Relaxed crystal structures

W31Cd (Fm-3m), relaxed in r2SCAN:
{"group": "Fm-3m", "cell": {"a": 12.696}, "sites": [["W", "4a", 0, 0, 0], ["W", "8c", 0.25, 0.25, 0.25], ["W", "24d", 0, 0.25, 0.25], ["W", "24e", 0.2515, 0, 0], ["W", "32f", 0.1243, 0.1243, 0.1243], ["W", "32f", 0.3724, 0.3724, 0.3724], ["Cd", "4b", 0.5, 0.5, 0.5]]}

W31Ga (Fm-3m), relaxed in r2SCAN:
{"group": "Fm-3m", "cell": {"a": 12.661}, "sites": [["W", "4a", 0, 0, 0], ["W", "8c", 0.25, 0.25, 0.25], ["W", "24d", 0, 0.25, 0.25], ["W", "24e", 0.2521, 0, 0], ["W", "32f", 0.1245, 0.1245, 0.1245], ["W", "32f", 0.3737, 0.3737, 0.3737], ["Ga", "4b", 0.5, 0.5, 0.5]]}

W31Cd (Fm-3m), relaxed in LDA:
{"group": "Fm-3m", "cell": {"a": 12.56}, "sites": [["W", "4a", 0, 0, 0], ["W", "8c", 0.25, 0.25, 0.25], ["W", "24d", 0, 0.25, 0.25], ["W", "24e", 0.2515, 0, 0], ["W", "32f", 0.1243, 0.1243, 0.1243], ["W", "32f", 0.3724, 0.3724, 0.3724], ["Cd", "4b", 0.5, 0.5, 0.5]]}

W31Sn (Fm-3m), relaxed in r2SCAN:
{"group": "Fm-3m", "cell": {"a": 12.702}, "sites": [["W", "4a", 0, 0, 0], ["W", "8c", 0.25, 0.25, 0.25], ["W", "24d", 0, 0.25, 0.25], ["W", "24e", 0.2506, 0, 0], ["W", "32f", 0.1242, 0.1242, 0.1242], ["W", "32f", 0.3721, 0.3721, 0.3721], ["Sn", "4b", 0.5, 0.5, 0.5]]}

W31In (Fm-3m), relaxed in r2SCAN:
{"group": "Fm-3m", "cell": {"a": 12.702}, "sites": [["W", "4a", 0, 0, 0], ["W", "8c", 0.25, 0.25, 0.25], ["W", "24d", 0, 0.25, 0.25], ["W", "24e", 0.2511, 0, 0], ["W", "32f", 0.1242, 0.1242, 0.1242], ["W", "32f", 0.3721, 0.3721, 0.3721], ["In", "4b", 0.5, 0.5, 0.5]]}

TiW31 (Fm-3m), relaxed in r2SCAN:
{"group": "Fm-3m", "cell": {"a": 12.668}, "sites": [["Ti", "4a", 0, 0, 0], ["W", "4b", 0.5, 0.5, 0.5], ["W", "8c", 0.25, 0.25, 0.25], ["W", "24d", 0, 0.25, 0.25], ["W", "24e", 0.2494, 0, 0], ["W", "32f", 0.1255, 0.1255, 0.1255], ["W", "32f", 0.3752, 0.3752, 0.3752]]}

W31Ag (Fm-3m), relaxed in r2SCAN:
{"group": "Fm-3m", "cell": {"a": 12.682}, "sites": [["W", "4a", 0, 0, 0], ["W", "8c", 0.25, 0.25, 0.25], ["W", "24d", 0, 0.25, 0.25], ["W", "24e", 0.252, 0, 0], ["W", "32f", 0.1245, 0.1245, 0.1245], ["W", "32f", 0.3731, 0.3731, 0.3731], ["Ag", "4b", 0.5, 0.5, 0.5]]}

W31Zn (Fm-3m), relaxed in r2SCAN:
{"group": "Fm-3m", "cell": {"a": 12.659}, "sites": [["W", "4a", 0, 0, 0], ["W", "8c", 0.25, 0.25, 0.25], ["W", "24d", 0, 0.25, 0.25], ["W", "24e", 0.2525, 0, 0], ["W", "32f", 0.1245, 0.1245, 0.1245], ["W", "32f", 0.374, 0.374, 0.374], ["Zn", "4b", 0.5, 0.5, 0.5]]}
